Relaxed surfaces of NaLuS2 (R-3m)

Miller indices refer to the conventional cell with roughly a = 3.9 Å, c = 19.9 Å. A slab's termination, or an adsorbate's site, needn't be the most stable one. Unless it was free, the lattice is the bulk crystal's, which may come from another functional.

A (0001) slab (4 Lu, 4 Na and 8 S atoms), relaxed in r2SCAN+rVV10:
16
Lattice="3.8696 0 0 0 6.7024 0 0 0 28.3577" pbc="T T F"
Na 0 0.025 8.011
S 0 2.238 9.431
S 1.935 5.584 9.393
Lu 1.935 1.143 10.912
Lu 0 4.444 10.884
S 1.935 3.369 12.383
S 0 6.685 12.378
Na 0 2.222 14.182
Na 1.935 5.597 14.176
S 1.935 1.134 15.98
S 0 4.45 15.975
Lu 0 6.677 17.446
Lu 1.935 3.376 17.474
S 1.935 5.581 18.927
S 0 2.235 18.965
Na 1.935 1.092 20.347

A (0001) slab (6 Lu, 6 Na and 12 S atoms), relaxed in r2SCAN+rVV10 with the first 10 atoms held:
24
Lattice="3.8696 0 0 0 6.7024 0 0 0 34.9166" pbc="T T F"
Na 0 2.234 14.179
Na 1.935 5.585 14.179
S 1.935 1.117 15.975
S 0 4.468 15.975
Lu 0 0 17.458
Lu 1.935 3.351 17.458
S 0 2.234 18.941
S 1.935 5.585 18.941
Na 1.935 1.117 20.738
Na 0 4.468 20.738
Na 0 0.025 8.011
S 0 2.238 9.431
S 1.935 5.584 9.393
Lu 1.935 1.143 10.912
Lu 0 4.444 10.884
S 1.935 3.369 12.383
S 0 6.685 12.378
S 0 0.017 22.539
S 1.935 3.333 22.534
Lu 0 2.258 24.033
Lu 1.935 5.56 24.005
S 1.935 1.118 25.524
S 0 4.464 25.485
Na 0 6.677 26.906
